Relaxed crystal structures

Lu3NbO7 (C2221), relaxed in r2SCAN:
{"group": "C222_1", "cell": {"a": 10.321, "b": 7.441, "c": 7.301}, "sites": [["Lu", "4b", 0, 0.4587, 0.25], ["Lu", "8c", 0.2319, 0.2316, -0.0104], ["Nb", "4b", 0, 0.9965, 0.25], ["O", "8c", 0.1241, 0.2085, 0.2736], ["O", "8c", 0.1298, 0.8219, 0.2998], ["O", "4a", 0.3598, 0, 0], ["O", "4a", 0.0747, 0, 0], ["O", "4a", 0.6292, 0, 0]]}

Y3NbO7 (Imma), relaxed in r2SCAN:
{"group": "Imma", "cell": {"a": 7.359, "b": 7.616, "c": 10.535}, "sites": [["Nb", "4a", 0, 0, 0], ["Y", "4b", 0, 0, 0.5], ["Y", "4c", 0.25, 0.25, 0.25], ["Y", "4d", 0.25, 0.25, 0.75], ["O", "4e", 0, 0.25, 0.9863], ["O", "4e", 0, 0.25, 0.3672], ["O", "4e", 0, 0.25, 0.6338], ["O", "16j", 0.2003, 0.004, 0.1272]]}

Y2ScNbO7 (Imma), relaxed in r2SCAN:
{"group": "Imma", "cell": {"a": 7.243, "b": 7.395, "c": 10.329}, "sites": [["Nb", "4a", 0, 0, 0], ["Y", "4b", 0, 0, 0.5], ["Sc", "4c", 0.25, 0.25, 0.25], ["Y", "4d", 0.25, 0.25, 0.75], ["O", "4e", 0, 0.25, 0.9304], ["O", "4e", 0, 0.25, 0.3505], ["O", "4e", 0, 0.25, 0.6295], ["O", "16j", 0.2022, 0.0294, 0.1255]]}

Lu3NbO7 (Cm), relaxed in r2SCAN:
{"group": "Cm", "cell": {"a": 10.29, "b": 7.304, "c": 8.811, "beta": 124.27}, "sites": [["Nb", "2a", 0, 0, 0], ["Nb", "2a", 0.2663, 0, 0.535], ["Lu", "2a", 0.5171, 0, 0.007], ["Lu", "2a", 0.7285, 0, 0.4662], ["Lu", "4b", 0.393, 0.2644, 0.2479], ["Lu", "4b", 0.6047, 0.2653, 0.7431], ["O", "2a", 0.0606, 0, 0.2636], ["O", "2a", 0.9581, 0, 0.7355], ["O", "4b", 0.1356, 0.2072, 0.0326], ["O", "4b", 0.8482, 0.1881, 0.9576], ["O", "2a", 0.4757, 0, 0.2199], ["O", "2a", 0.5135, 0, 0.7592], ["O", "4b", 0.3493, 0.1976, 0.4686], ["O", "4b", 0.1292, 0.2539, 0.5153], ["O", "2a", 0.2588, 0, 0.7547], ["O", "2a", 0.7667, 0, 0.2509]]}

Lu3NbO7 (P1), relaxed in r2SCAN:
{"group": "P1", "cell": {"a": 5.245, "b": 6.287, "c": 9.63, "alpha": 89.17, "beta": 73.4, "gamma": 65.29}, "sites": [["Nb", "1a", 0, 0, 0], ["Nb", "1a", 0.8553, 0.8721, 0.4036], ["Lu", "1a", 0.4494, 0.5319, 0.5118], ["Lu", "1a", 0.6643, 0.6451, 0.1443], ["Lu", "1a", 0.3064, 0.3836, 0.8677], ["Lu", "1a", 0.1296, 0.1374, 0.5955], ["Lu", "1a", 0.2902, 0.2738, 0.2409], ["Lu", "1a", 0.7034, 0.7229, 0.7576], ["O", "1a", 0.8409, 0.5708, 0.335], ["O", "1a", 0.1426, 0.4441, 0.6825], ["O", "1a", 0.4991, 0.1832, 0.4309], ["O", "1a", 0.5452, 0.8255, 0.5637], ["O", "1a", -0.0108, 0.8497, 0.5846], ["O", "1a", 1.0787, 0.0746, 0.3682], ["O", "1a", 0.6558, 0.41, 0.6949], ["O", "1a", 0.3073, 0.6047, 0.3057], ["O", "1a", 0.2313, 0.0585, 0.8193], ["O", "1a", 0.7855, 0.9313, 0.1948], ["O", "1a", 0.9275, 0.7333, 0.9272], ["O", "1a", 0.0228, 0.2897, 0.0826], ["O", "1a", 0.6017, 0.2137, 0.0029], ["O", "1a", 0.3818, 0.7353, 0.9962]]}

Lu3TaO7 (P1), relaxed in r2SCAN:
{"group": "P1", "cell": {"a": 6.287, "b": 6.359, "c": 8.784, "alpha": 117.45, "beta": 117.31, "gamma": 71.25}, "sites": [["Ta", "1a", 0, 0, 0], ["Ta", "1a", 0.2725, 0.2562, 0.5372], ["Lu", "1a", 0.4734, 0.5453, 0.0061], ["Lu", "1a", 0.7384, 0.7146, 0.4644], ["Lu", "1a", 0.1308, 0.647, 0.2484], ["Lu", "1a", 0.6636, 0.1216, 0.2497], ["Lu", "1a", 0.3398, 0.8581, 0.7364], ["Lu", "1a", 0.8755, 0.3336, 0.7486], ["O", "1a", 0.0639, 0.0602, 0.2641], ["O", "1a", 0.9585, 0.9508, 0.7362], ["O", "1a", 0.9398, 0.3314, 0.0347], ["O", "1a", 0.346, 0.9306, 0.0313], ["O", "1a", 0.6753, -0.0112, 0.9474], ["O", "1a", 0.0711, 0.6468, 0.9661], ["O", "1a", 0.4844, 0.464, 0.2225], ["O", "1a", 0.5114, 0.5019, 0.7599], ["O", "1a", 0.1583, 0.5417, 0.4693], ["O", "1a", 0.5546, 0.1514, 0.4704], ["O", "1a", 0.8914, 0.3765, 0.5216], ["O", "1a", 0.3853, 0.8756, 0.5113], ["O", "1a", 0.2665, 0.2417, 0.7577], ["O", "1a", 0.7666, 0.76, 0.2484]]}

Lu3TaO7 (P1), relaxed in HSE06:
{"group": "P1", "cell": {"a": 6.299, "b": 6.368, "c": 8.802, "alpha": 117.44, "beta": 117.29, "gamma": 71.27}, "sites": [["Ta", "1a", 0, 0, 0], ["Ta", "1a", 0.2713, 0.2563, 0.5366], ["Lu", "1a", 0.4711, 0.5453, 0.0051], ["Lu", "1a", 0.7382, 0.7147, 0.4641], ["Lu", "1a", 0.1301, 0.6462, 0.2483], ["Lu", "1a", 0.6623, 0.1216, 0.2494], ["Lu", "1a", 0.3396, 0.8589, 0.7364], ["Lu", "1a", 0.8747, 0.3338, 0.7483], ["O", "1a", 0.0637, 0.0618, 0.263], ["O", "1a", 0.9581, 0.9507, 0.7365], ["O", "1a", 0.9419, 0.3298, 0.0339], ["O", "1a", 0.3448, 0.9304, 0.03], ["O", "1a", 0.6763, -0.0109, 0.9467], ["O", "1a", 0.0706, 0.6482, 0.9662], ["O", "1a", 0.4845, 0.4653, 0.2229], ["O", "1a", 0.5091, 0.5007, 0.7587], ["O", "1a", 0.1578, 0.5423, 0.4701], ["O", "1a", 0.5529, 0.153, 0.4706], ["O", "1a", 0.8923, 0.3746, 0.5205], ["O", "1a", 0.3824, 0.8781, 0.5104], ["O", "1a", 0.2647, 0.2421, 0.7563], ["O", "1a", 0.7659, 0.7602, 0.248]]}

Y3NbO7 (P1), relaxed in r2SCAN:
{"group": "P1", "cell": {"a": 6.388, "b": 6.451, "c": 8.938, "alpha": 117.32, "beta": 117.13, "gamma": 71.04}, "sites": [["Nb", "1a", 0, 0, 0], ["Nb", "1a", 0.2702, 0.2564, 0.5321], ["Y", "1a", 0.476, 0.5381, 0.0009], ["Y", "1a", 0.7336, 0.7155, 0.4646], ["Y", "1a", 0.1275, 0.6456, 0.2438], ["Y", "1a", 0.6605, 0.1198, 0.2454], ["Y", "1a", 0.3378, 0.8579, 0.7341], ["Y", "1a", 0.8735, 0.334, 0.7458], ["O", "1a", 0.0626, 0.0592, 0.2586], ["O", "1a", 0.9578, 0.9517, 0.7354], ["O", "1a", 0.9344, 0.3263, 0.0305], ["O", "1a", 0.3399, 0.9294, 0.0261], ["O", "1a", 0.6781, -0.0095, 0.9455], ["O", "1a", 0.0691, 0.6476, 0.9639], ["O", "1a", 0.4817, 0.4638, 0.2188], ["O", "1a", 0.509, 0.5011, 0.7541], ["O", "1a", 0.1535, 0.5353, 0.4679], ["O", "1a", 0.5459, 0.1465, 0.4684], ["O", "1a", 0.8821, 0.3702, 0.5146], ["O", "1a", 0.3767, 0.8696, 0.5052], ["O", "1a", 0.2649, 0.2432, 0.748], ["O", "1a", 0.7628, 0.7582, 0.2461]]}

Lu3TaO7 (P-1), relaxed in r2SCAN:
{"group": "P-1", "cell": {"a": 8.116, "b": 8.127, "c": 10.296, "alpha": 88.83, "beta": 88.93, "gamma": 53.8}, "sites": [["Ta", "2i", 0.7443, 0.2539, 0.7524], ["Ta", "2i", 0.0226, 0.519, 0.7456], ["Lu", "2i", 0.2127, 0.7981, 0.752], ["Lu", "2i", 0.486, 0.9823, 0.7463], ["Lu", "2i", 0.6146, 0.6388, 0.0181], ["Lu", "2i", 0.1394, 0.1164, 0.0164], ["Lu", "2i", 0.3561, 0.3912, 0.4794], ["Lu", "2i", 0.8921, 0.8541, 0.4823], ["O", "2i", 0.8852, 0.3843, 0.677], ["O", "2i", 0.622, 0.1191, 0.8327], ["O", "2i", 0.5863, 0.4571, 0.8807], ["O", "2i", 0.9737, 0.0623, 0.8751], ["O", "2i", 0.5531, 0.4062, 0.618], ["O", "2i", 0.9393, 0.0301, 0.6284], ["O", "2i", 0.3657, 0.8664, 0.6094], ["O", "2i", 0.1346, 0.6331, 0.8719], ["O", "2i", 0.7919, 0.6816, 0.8708], ["O", "2i", 0.1859, 0.2883, 0.8691], ["O", "2i", 0.7623, 0.7609, 0.6302], ["O", "2i", 0.2618, 0.2599, 0.628], ["O", "2i", 0.1329, 0.6271, 0.6228], ["O", "2i", 0.3751, 0.8746, 0.8897]]}

Lu3NbO7 (P1), relaxed in r2SCAN:
{"group": "P1", "cell": {"a": 6.288, "b": 6.373, "c": 8.772, "alpha": 117.39, "beta": 117.2, "gamma": 71.3}, "sites": [["Nb", "1a", 0, 0, 0], ["Nb", "1a", 0.2741, 0.2552, 0.5358], ["Lu", "1a", 0.4729, 0.5456, 0.0053], ["Lu", "1a", 0.7387, 0.7094, 0.4647], ["Lu", "1a", 0.1318, 0.6468, 0.2478], ["Lu", "1a", 0.6645, 0.119, 0.249], ["Lu", "1a", 0.3402, 0.8551, 0.7352], ["Lu", "1a", 0.8777, 0.3332, 0.7497], ["O", "1a", 0.0618, 0.0555, 0.2642], ["O", "1a", 0.9594, 0.9513, 0.7332], ["O", "1a", 0.9425, 0.3284, 0.0364], ["O", "1a", 0.3459, 0.9283, 0.0297], ["O", "1a", 0.6777, -0.0147, 0.9452], ["O", "1a", 0.0737, 0.6435, 0.9666], ["O", "1a", 0.4844, 0.459, 0.2195], ["O", "1a", 0.517, 0.5039, 0.7615], ["O", "1a", 0.1562, 0.5377, 0.4694], ["O", "1a", 0.55, 0.1481, 0.4683], ["O", "1a", 0.8837, 0.3753, 0.5209], ["O", "1a", 0.3889, 0.8647, 0.5101], ["O", "1a", 0.2699, 0.2401, 0.7552], ["O", "1a", 0.7667, 0.7577, 0.2483]]}

Ho3TaO7 (P1), relaxed in r2SCAN:
{"group": "P1", "cell": {"a": 6.345, "b": 6.401, "c": 8.896, "alpha": 117.41, "beta": 117.26, "gamma": 71.05}, "sites": [["Ta", "1a", 0, 0, 0], ["Ta", "1a", 0.2699, 0.2569, 0.5352], ["Ho", "1a", 0.4756, 0.5397, 0.0033], ["Ho", "1a", 0.7351, 0.719, 0.4644], ["Ho", "1a", 0.1277, 0.6475, 0.246], ["Ho", "1a", 0.6618, 0.1218, 0.2477], ["Ho", "1a", 0.3377, 0.8594, 0.7356], ["Ho", "1a", 0.8729, 0.3337, 0.7462], ["O", "1a", 0.0639, 0.0612, 0.2606], ["O", "1a", 0.9579, 0.9519, 0.7385], ["O", "1a", 0.9332, 0.3305, 0.0311], ["O", "1a", 0.3424, 0.9302, 0.0287], ["O", "1a", 0.6754, -0.0079, 0.9481], ["O", "1a", 0.0685, 0.6488, 0.9647], ["O", "1a", 0.4826, 0.4675, 0.2229], ["O", "1a", 0.5056, 0.499, 0.7544], ["O", "1a", 0.1563, 0.5415, 0.4685], ["O", "1a", 0.553, 0.1498, 0.4704], ["O", "1a", 0.8918, 0.3724, 0.5175], ["O", "1a", 0.3772, 0.88, 0.5085], ["O", "1a", 0.2632, 0.2436, 0.7534], ["O", "1a", 0.763, 0.7592, 0.2468]]}

Lu3TaO7 (P-1), relaxed in r2SCAN:
{"group": "P-1", "cell": {"a": 6.235, "b": 6.353, "c": 7.437, "alpha": 73.27, "beta": 89.65, "gamma": 82.19}, "sites": [["Lu", "2i", 0.2647, 0.4613, 0.3851], ["Lu", "2i", 0.2681, 0.4525, 0.8939], ["Lu", "2i", 0.4549, 0.9926, 0.7492], ["Ta", "1a", 0, 0, 0], ["Ta", "1b", 0, 0, 0.5], ["O", "2i", 0.0734, 0.6635, 0.1096], ["O", "2i", 0.0797, 0.6753, 0.5471], ["O", "2i", 0.095, 0.9513, 0.7629], ["O", "2i", 0.2939, 0.0684, 0.0204], ["O", "2i", 0.2944, 0.0735, 0.4465], ["O", "2i", 0.4448, 0.3457, 0.6659], ["O", "2i", 0.463, 0.3605, 0.1593]]}

Lu3TaO7 (P21/c), relaxed in r2SCAN:
{"group": "P2_1/c", "cell": {"a": 6.245, "b": 7.437, "c": 12.154, "beta": 98.01}, "sites": [["Lu", "4e", 0.7298, 0.3724, 0.9804], ["Lu", "4e", 0.7358, 0.8915, 0.9777], ["Lu", "4e", 0.5469, 0.6282, 0.7477], ["Ta", "4e", -0.0005, 0.8832, 0.7497], ["O", "4e", 0.074, 0.8531, 0.9247], ["O", "4e", 0.0736, 0.434, 0.905], ["O", "4e", 0.9018, 0.6323, 0.7173], ["O", "4e", 0.7062, 0.913, 0.7886], ["O", "4e", 0.7064, 0.3392, 0.7814], ["O", "4e", 0.5611, 0.6273, 0.925], ["O", "4e", 0.5339, 0.127, 0.9293]]}
